Relaxed structures: I41/amd Sn(110) on P3121 AlPO4(0001)

6 cells of Sn(110) on 4 of AlPO4(0001), with [1-10] along [01-10]; the film is strained by +2.6% and +2.4% in the plane and −1.6% along its normal. The learned potential PET-MAD placed the film on the substrate, for up to three pairs of terminations. DFT then relaxed up to 6 Å on each side of the interface, with the rest of the substrate held and the rest of the film rigid, and the same atoms of each slab alone.

The interface (Al24O96P24Sn36), relaxed in r2SCAN+rVV10:
180
Lattice="-7.3379 -4.2365 0 4.8919 -8.473 0 0 0 46.08" pbc="T T F"
O -2.361 -8.274 6.54
O -4.807 -4.038 6.54
O 2.926 -8.211 6.798
O 0.48 -3.975 6.798
O -3.511 -10.1 7.922
O 1.184 -9.879 7.893
P -2.73 -8.74 7.864
Al 4.187 -7.574 7.882
O -5.957 -5.863 7.922
O -1.262 -5.642 7.893
P -5.176 -4.503 7.864
Al 1.741 -3.338 7.882
P 1.972 -8.652 7.953
P -0.474 -4.415 7.953
O -1.421 -11.871 8.492
O -3.867 -7.634 8.492
O 1.276 -7.395 8.499
O -1.17 -3.158 8.499
O -1.676 -8.885 8.987
O 3.298 -8.785 9.031
O -4.122 -4.649 8.987
O 0.852 -4.549 9.031
Al -1.139 -10.412 9.674
Al -3.585 -6.176 9.674
Al 1.242 -6.166 9.718
Al -1.204 -1.93 9.718
O 0.343 -10.226 10.507
O -2.103 -5.99 10.507
O 2.772 -5.958 10.515
O 0.326 -1.721 10.515
O -2.251 -10.922 10.947
O -4.697 -6.685 10.947
O 0.216 -6.67 11.019
O -2.23 -2.434 11.019
P -1.178 -6.508 11.599
P 3.709 -6.5 11.587
P -3.624 -2.271 11.599
P 1.263 -2.264 11.587
O -1.656 -7.855 12.121
O 3.236 -7.855 12.121
O -4.102 -3.619 12.121
O 0.79 -3.619 12.121
O -3.6 -9.748 12.755
O 1.292 -9.748 12.755
O -6.046 -5.511 12.755
O -1.154 -5.511 12.755
Al -2.635 -8.473 13.424
Al 2.257 -8.473 13.424
Al -5.081 -4.237 13.424
Al -0.189 -4.237 13.424
O -1.154 -11.435 14.093
O -3.6 -7.198 14.093
O 1.292 -7.198 14.093
O -1.154 -2.962 14.093
O -1.656 -9.091 14.726
O 3.236 -9.091 14.726
O -4.102 -4.854 14.726
O 0.79 -4.854 14.726
P -1.127 -10.426 15.238
P -3.573 -6.189 15.238
P 1.319 -6.189 15.238
P -1.127 -1.952 15.238
O 0.293 -10.216 15.749
O -2.153 -5.979 15.749
O 2.739 -5.979 15.749
O 0.293 -1.743 15.749
O -1.988 -10.953 16.383
O -4.434 -6.717 16.383
O 0.458 -6.717 16.383
O -1.988 -2.48 16.383
Al -1.129 -6.518 17.052
Al 3.763 -6.518 17.052
Al -3.575 -2.282 17.052
Al 1.317 -2.282 17.052
O -1.75 -7.992 17.721
O 3.142 -7.992 17.721
O -4.196 -3.755 17.721
O 0.696 -3.755 17.721
O -3.529 -9.598 18.354
O 1.363 -9.598 18.354
O -5.975 -5.362 18.354
O -1.083 -5.362 18.354
P -2.638 -8.473 18.866
P 2.255 -8.473 18.866
P -5.083 -4.237 18.866
P -0.192 -4.237 18.866
O -1.083 -11.585 19.377
O -3.529 -7.348 19.377
O 1.363 -7.348 19.377
O -1.083 -3.112 19.377
O -1.75 -8.955 20.01
O 3.142 -8.955 20.01
O -4.196 -4.718 20.01
O 0.696 -4.718 20.01
Al -1.129 -10.428 20.679
Al -3.575 -6.191 20.679
Al 1.317 -6.191 20.679
Al -1.129 -1.955 20.679
O 0.458 -10.229 21.348
O -1.988 -5.993 21.348
O 2.904 -5.993 21.348
O 0.458 -1.756 21.348
O -2.153 -10.967 21.982
O -4.599 -6.73 21.982
O 0.293 -6.73 21.982
O -2.153 -2.494 21.982
P -6.023 -6.503 22.508
P -1.125 -6.502 22.504
P 3.764 -6.55 22.484
P -3.572 -2.278 22.495
O 3.247 -7.91 22.934
O -4.098 -3.621 22.989
O -1.667 -7.828 23.069
O 0.78 -3.58 23.077
O 1.285 -9.741 23.647
O -6.073 -5.452 23.617
O -1.151 -5.477 23.628
O -3.57 -9.823 23.681
Al -2.695 -8.479 24.316
Al 2.293 -8.471 24.276
Al -5.107 -4.185 24.283
Al -0.224 -4.212 24.371
O -1.134 -11.284 24.88
O -3.877 -7.347 24.933
O 1.404 -7.106 24.867
O -1.323 -3.028 25.034
O -4.109 -4.885 25.531
O 3.29 -9.074 25.561
O 0.705 -4.878 25.698
O -1.567 -8.95 25.751
P -3.681 -6.267 26.022
P 1.329 -6.219 26.123
P -1.136 -1.946 26.114
P -1.128 -10.482 26.182
O -2.158 -6.242 26.292
O 0.333 -1.872 26.518
O 0.31 -10.348 26.699
O 2.666 -5.974 26.782
Al -1.241 -7.541 27.04
O 0.389 -6.957 27.105
O -2.074 -11.007 27.201
O -4.406 -6.633 27.304
O -1.968 -2.295 27.364
Al -3.57 -2.434 28.089
Sn 1.086 -2.802 28.274
Sn -3.691 -10.473 28.706
Sn -2.205 -7.984 29.424
Sn -3.07 -4.939 29.493
Sn -0.092 -0.396 29.784
Sn 0.353 -9.332 30.183
Sn 1.36 -6.577 30.755
Sn -0.813 -4.728 31.392
Sn -2.029 -1.87 31.518
Sn -5.01 -5.529 31.588
Sn -1.568 -11.072 31.746
Sn -3.487 -8.293 31.998
Sn -4.005 -3.419 33.534
Sn 0.603 -2.99 33.48
Sn -0.7 -8.833 33.618
Sn 3.932 -8.621 33.639
Sn -2.256 -6.052 33.567
Sn 2.235 -6.083 33.559
Sn -2.84 -9.64 35.599
Sn 1.644 -8.934 35.599
Sn -4.471 -6.815 35.599
Sn 0.014 -6.109 35.599
Sn -6.101 -3.991 35.599
Sn -1.617 -3.285 35.599
Sn 0.228 -10.707 37.68
Sn -1.402 -7.883 37.68
Sn 3.082 -7.176 37.68
Sn -3.033 -5.058 37.68
Sn 1.451 -4.352 37.68
Sn -0.179 -1.528 37.68
Sn -2.021 -11.034 39.611
Sn -3.652 -8.21 39.611
Sn 0.833 -7.504 39.611
Sn -5.282 -5.386 39.611
Sn -0.798 -4.68 39.611
Sn -2.429 -1.855 39.611

The strained slab of I41/amd Sn(110) alone (Sn36), relaxed in r2SCAN+rVV10:
36
Lattice="-7.3379 -4.2365 0 4.8919 -8.473 0 0 0 24" pbc="T T F"
Sn 3.575 -6.766 6.585
Sn -2.062 -8.475 6.771
Sn -0.244 -1.174 7.077
Sn -3.03 -5.672 7.253
Sn 1.629 -3.571 7.26
Sn 0.098 -9.249 8.665
Sn 1.525 -6.605 8.704
Sn -2.162 -11.346 9.039
Sn -0.799 -4.65 9.034
Sn -2.156 -1.891 9.214
Sn -5.28 -5.399 9.278
Sn -3.461 -8.049 9.366
Sn 3.922 -8.596 11.325
Sn -2.11 -6.213 11.326
Sn 2.386 -5.745 11.349
Sn -3.683 -3.489 11.325
Sn 0.731 -2.983 11.317
Sn -0.522 -8.975 11.481
Sn -2.718 -9.612 13.336
Sn 1.767 -8.906 13.336
Sn -4.348 -6.788 13.336
Sn 0.136 -6.082 13.336
Sn -5.979 -3.963 13.336
Sn -1.495 -3.257 13.336
Sn 0.351 -10.679 15.417
Sn -1.28 -7.855 15.417
Sn 3.205 -7.149 15.417
Sn -2.91 -5.03 15.417
Sn 1.574 -4.324 15.417
Sn -0.057 -1.5 15.417
Sn -1.898 -11.007 17.348
Sn -3.529 -8.182 17.348
Sn 0.955 -7.476 17.348
Sn -5.159 -5.358 17.348
Sn -0.675 -4.652 17.348
Sn -2.306 -1.828 17.348
